Relaxed structures: Fm-3m AgBr(100) on Pmn21 Te2SO7(010)

5 cells of AgBr(100) on 2 of Te2SO7(010), with [031] along [100]; the film is strained by +1.3% and −2.8% in the plane and +1.0% along its normal. The learned potential PET-MAD placed the film on the substrate, for up to three pairs of terminations. DFT then relaxed up to 6 Å on each side of the interface, with the rest of the substrate held and the rest of the film rigid, and the same atoms of each slab alone.

The interface (40 Ag, 40 Br, 84 O, 12 S and 24 Te atoms), relaxed in r2SCAN+rVV10:
200
Lattice="0 8.8242 0 -9.1958 0 0 0 0 60.48" pbc="T T F"
O -8.877 4.415 7.431
O -4.279 4.415 7.431
S -4.868 4.416 8.718
S -0.27 4.416 8.718
O -5.733 3.195 8.933
O -1.135 3.195 8.933
O -5.73 5.638 8.936
O -1.132 5.638 8.936
O -8.465 4.413 9.849
O -3.867 4.413 9.849
Te -6.893 2.673 10.702
Te -2.295 2.673 10.702
Te -6.9 6.148 10.71
Te -2.302 6.148 10.71
O -5.221 1.97 11.317
O -0.623 1.97 11.317
O -5.231 6.855 11.324
O -0.633 6.855 11.324
O -6.379 4.411 11.371
O -1.781 4.411 11.371
O -7.51 2.403 12.625
O -2.912 2.403 12.625
O -7.518 6.41 12.631
O -2.92 6.41 12.631
O -8.683 8.822 12.661
O -4.085 8.822 12.661
Te -4.602 1.777 13.231
Te -0.004 1.777 13.231
Te -4.606 7.047 13.237
Te -0.009 7.047 13.237
O -9.06 4.412 14.229
O -4.462 4.412 14.229
O -6.175 0 14.358
O -1.577 0 14.358
O -8.094 1.22 15.149
O -3.496 1.22 15.149
O -8.094 7.604 15.149
O -3.496 7.604 15.149
S -7.258 0 15.354
S -2.66 0 15.354
S -4.959 4.412 15.6
S -0.361 4.412 15.6
O -5.795 3.192 15.805
O -1.197 3.192 15.805
O -5.795 5.632 15.805
O -1.197 5.632 15.805
O -8.473 4.412 16.595
O -3.876 4.412 16.595
O -6.761 0 16.725
O -2.163 0 16.725
Te -6.914 2.643 17.702
Te -2.316 2.643 17.702
Te -6.914 6.181 17.702
Te -2.316 6.181 17.702
O -5.194 2.091 18.287
O -0.596 2.091 18.287
O -6.479 4.412 18.311
O -1.881 4.412 18.311
O -5.194 6.733 18.287
O -0.596 6.733 18.287
O -8.778 0 19.573
O -4.18 0 19.573
O -7.493 2.321 19.597
O -2.895 2.321 19.597
O -7.493 6.503 19.597
O -2.895 6.503 19.597
Te -4.615 1.769 20.182
Te -0.017 1.769 20.182
Te -4.615 7.055 20.182
Te -0.017 7.055 20.182
O -9.06 4.412 21.159
O -4.462 4.412 21.159
O -6.175 0 21.289
O -1.577 0 21.289
O -8.094 1.22 22.08
O -3.496 1.22 22.08
O -8.094 7.604 22.08
O -3.496 7.604 22.08
S -7.258 0 22.285
S -2.66 0 22.285
S -4.959 4.412 22.53
S -0.361 4.412 22.53
O -5.795 3.192 22.735
O -1.197 3.192 22.735
O -5.795 5.632 22.735
O -1.197 5.632 22.735
O -8.473 4.412 23.526
O -3.876 4.412 23.526
O -6.764 0.001 23.66
O -2.163 0.004 23.659
Te -6.917 2.635 24.634
Te -2.328 6.192 24.628
Te -2.321 2.647 24.657
Te -6.922 6.171 24.65
O -5.228 2.007 25.231
O -6.402 4.401 25.219
O -1.815 4.423 25.211
O -0.641 6.821 25.228
O -0.64 2.021 25.283
O -5.241 6.803 25.267
O -4.083 0 26.483
O -7.521 2.418 26.545
O -2.968 2.47 26.549
O -7.571 6.348 26.543
O -2.936 6.394 26.53
O -8.695 8.814 26.483
Te -4.626 1.729 27.135
Te -0.034 7.08 27.131
Te -9.184 1.722 27.165
Te -4.601 7.092 27.154
O -1.596 0.035 27.922
O -6.21 8.765 27.852
O -3.451 1.239 28.913
O -8.032 7.56 28.895
O -3.41 7.635 28.931
O -7.965 1.168 28.952
S -2.562 0.04 29.092
S -7.128 8.751 29.066
O -1.88 0.073 30.339
O -6.388 8.69 30.279
Br -1.375 3.37 32.29
Br -7.013 5.078 32.285
Br -3.343 6.797 32.527
Br -5.063 1.662 32.601
Ag -2.37 0.738 32.736
Ag -7.874 2.446 32.676
Ag -4.205 4.233 32.717
Ag -0.538 5.996 32.686
Ag -6.041 7.723 32.684
Br -8.781 8.618 32.681
Ag -1.454 3.298 35.285
Ag -6.939 5.068 35.273
Ag -3.253 6.837 35.428
Br -2.357 0.674 35.505
Ag -5.143 1.533 35.464
Br -7.886 2.47 35.498
Br -4.188 4.191 35.532
Br -0.517 5.91 35.498
Br -6.026 7.683 35.493
Ag -8.784 8.595 35.508
Ag -2.365 0.648 38.363
Br -5.124 1.53 38.363
Ag -7.883 2.413 38.363
Br -1.446 3.295 38.363
Ag -4.204 4.178 38.363
Br -6.963 5.06 38.363
Ag -0.526 5.942 38.363
Br -3.285 6.825 38.363
Ag -6.043 7.707 38.363
Br -8.802 8.59 38.363
Br -2.365 0.648 41.263
Ag -5.124 1.53 41.263
Br -7.883 2.413 41.263
Ag -1.446 3.295 41.263
Br -4.204 4.178 41.263
Ag -6.963 5.06 41.263
Br -0.526 5.942 41.263
Ag -3.285 6.825 41.263
Br -6.043 7.707 41.263
Ag -8.802 8.59 41.263
Ag -2.365 0.648 44.162
Br -5.124 1.53 44.162
Ag -7.883 2.413 44.162
Br -1.446 3.295 44.162
Ag -4.204 4.178 44.162
Br -6.963 5.06 44.162
Ag -0.526 5.942 44.162
Br -3.285 6.825 44.162
Ag -6.043 7.707 44.162
Br -8.802 8.59 44.162
Br -2.365 0.648 47.062
Ag -5.124 1.53 47.062
Br -7.883 2.413 47.062
Ag -1.446 3.295 47.062
Br -4.204 4.178 47.062
Ag -6.963 5.06 47.062
Br -0.526 5.942 47.062
Ag -3.285 6.825 47.062
Br -6.043 7.707 47.062
Ag -8.802 8.59 47.062
Br -5.115 1.531 49.904
Br -1.437 3.296 49.904
Br -6.955 5.061 49.904
Br -3.276 6.826 49.904
Br -8.794 8.591 49.904
Ag -2.361 0.649 50.153
Ag -7.878 2.413 50.153
Ag -4.2 4.178 50.153
Ag -0.521 5.943 50.153
Ag -6.039 7.708 50.153
Ag -5.12 1.536 52.691
Ag -1.442 3.301 52.691
Ag -6.959 5.066 52.691
Ag -3.281 6.83 52.691
Ag -8.798 8.595 52.691
Br -2.359 0.654 53.026
Br -7.877 2.419 53.026
Br -4.198 4.184 53.026
Br -0.52 5.949 53.026
Br -6.037 7.714 53.026

The strained slab of Fm-3m AgBr(100) alone (40 Ag and 40 Br atoms), relaxed in r2SCAN+rVV10:
80
Lattice="0 8.8242 0 -9.1958 0 0 0 0 34.56" pbc="T T F"
Br -4.516 1.714 6.99
Br -0.858 3.484 7.011
Br -6.383 5.243 7.041
Br -2.693 7.011 7.019
Br -8.199 8.781 6.993
Ag -1.626 0.839 7.47
Ag -7.139 2.595 7.472
Ag -3.486 4.367 7.458
Ag -9.012 6.142 7.46
Ag -5.318 7.901 7.469
Ag -5.186 1.494 9.791
Ag -1.496 3.256 9.819
Ag -3.347 6.786 9.838
Ag -8.87 8.549 9.796
Ag -7.014 5.021 9.872
Br -2.403 0.615 10.12
Br -7.92 2.374 10.119
Br -4.231 4.139 10.12
Br -0.557 5.913 10.122
Br -6.082 7.685 10.121
Ag -2.379 0.623 12.951
Br -5.137 1.506 12.951
Ag -7.896 2.388 12.951
Br -1.459 3.27 12.951
Ag -4.218 4.153 12.951
Br -6.976 5.035 12.951
Ag -0.539 5.918 12.951
Br -3.298 6.8 12.951
Ag -6.057 7.682 12.951
Br -8.816 8.565 12.951
Br -2.379 0.623 15.85
Ag -5.137 1.506 15.85
Br -7.896 2.388 15.85
Ag -1.459 3.27 15.85
Br -4.218 4.153 15.85
Ag -6.976 5.035 15.85
Br -0.539 5.918 15.85
Ag -3.298 6.8 15.85
Br -6.057 7.682 15.85
Ag -8.816 8.565 15.85
Ag -2.379 0.623 18.75
Br -5.137 1.506 18.75
Ag -7.896 2.388 18.75
Br -1.459 3.27 18.75
Ag -4.218 4.153 18.75
Br -6.976 5.035 18.75
Ag -0.539 5.918 18.75
Br -3.298 6.8 18.75
Ag -6.057 7.682 18.75
Br -8.816 8.565 18.75
Br -2.379 0.623 21.65
Ag -5.137 1.506 21.65
Br -7.896 2.388 21.65
Ag -1.459 3.27 21.65
Br -4.218 4.153 21.65
Ag -6.976 5.035 21.65
Br -0.539 5.918 21.65
Ag -3.298 6.8 21.65
Br -6.057 7.682 21.65
Ag -8.816 8.565 21.65
Br -5.129 1.506 24.492
Br -1.451 3.271 24.492
Br -6.968 5.036 24.492
Br -3.29 6.801 24.492
Br -8.807 8.566 24.492
Ag -2.374 0.624 24.741
Ag -7.892 2.389 24.741
Ag -4.213 4.154 24.741
Ag -0.535 5.918 24.741
Ag -6.053 7.683 24.741
Ag -5.134 1.511 27.279
Ag -1.455 3.276 27.279
Ag -6.973 5.041 27.279
Ag -3.294 6.806 27.279
Ag -8.812 8.571 27.279
Br -2.373 0.63 27.613
Br -7.89 2.395 27.613
Br -4.212 4.16 27.613
Br -0.533 5.924 27.613
Br -6.051 7.689 27.613
